Computed properties of HfCr2N (Cm)

This crystal was built from HfTi2N (Cmmm; itself a constructed crystal) by replacing Ti by Cr, then rearranging the Cr and Hf atoms into a pattern of space group Cm.

r2SCAN: meta-GGA DFT (VASP), gave the structure

Computing times, on virtual CPUs of a shared Intel Xeon server
Method | k-points | One run
r2SCAN (VASP) | 9×9×9 | not given
MS-B86bl (VASP) | 9×9×9 | not given
HSE06 (VASP) | 5×5×5 | not given
PBEsol+DMFT (w2dynamics) | 8×8×6 | 14 min on 16 CPUs
One run is the wall time to compute the 8-atom cell from scratch, at fixed geometry with those k-points, plus any analysis of its bands, orbitals and charges, which differs between methods. DMFT's k-points and times are for primitive cells, which can have fewer atoms, and one run covers its bands and all the iterations of its loop.

The cell's proportions changed by 77% as it relaxed.

data_HfCr2N
_symmetry_space_group_name_H-M 'Cm'
_symmetry_Int_Tables_number 8
_cell_length_a 8.29
_cell_length_b 4.414
_cell_length_c 5.906
_cell_angle_alpha 90
_cell_angle_beta 94.68
_cell_angle_gamma 90
loop_
_atom_site_label
_atom_site_fract_x
_atom_site_fract_y
_atom_site_fract_z
N1 0.5013 0 0.9932
N2 0.5048 0 0.5062
Cr1 0.6745 0 0.7887
Cr2 0.6612 0 0.2607
Cr3 0.3297 0 0.7302
Hf1 0.3216 0 0.2228
Cr4 0.9936 0 0.9972
Hf2 0.0133 0 0.501

Method
r2SCAN

r2SCAN tends to overstate a metal's moments. The spins were started parallel, and another order may lie lower. The machine-learned potential PET-OMat-S has no result, as it relaxes the crystal to another structure. Dynamical mean-field theory (PBEsol+DMFT in w2dynamics; U = 5.7 eV and J = 0.7 eV on Cr d; a static U of 6 eV on N p) describes the paramagnet at 600 K. Such results depend on U and J, and some true Mott insulators stay metals. The paramagnet is a metal whose carriers scatter off the localised d electrons of Cr, so no mass enhancement is given. It has unscreened d moments of up to 3.1 μB.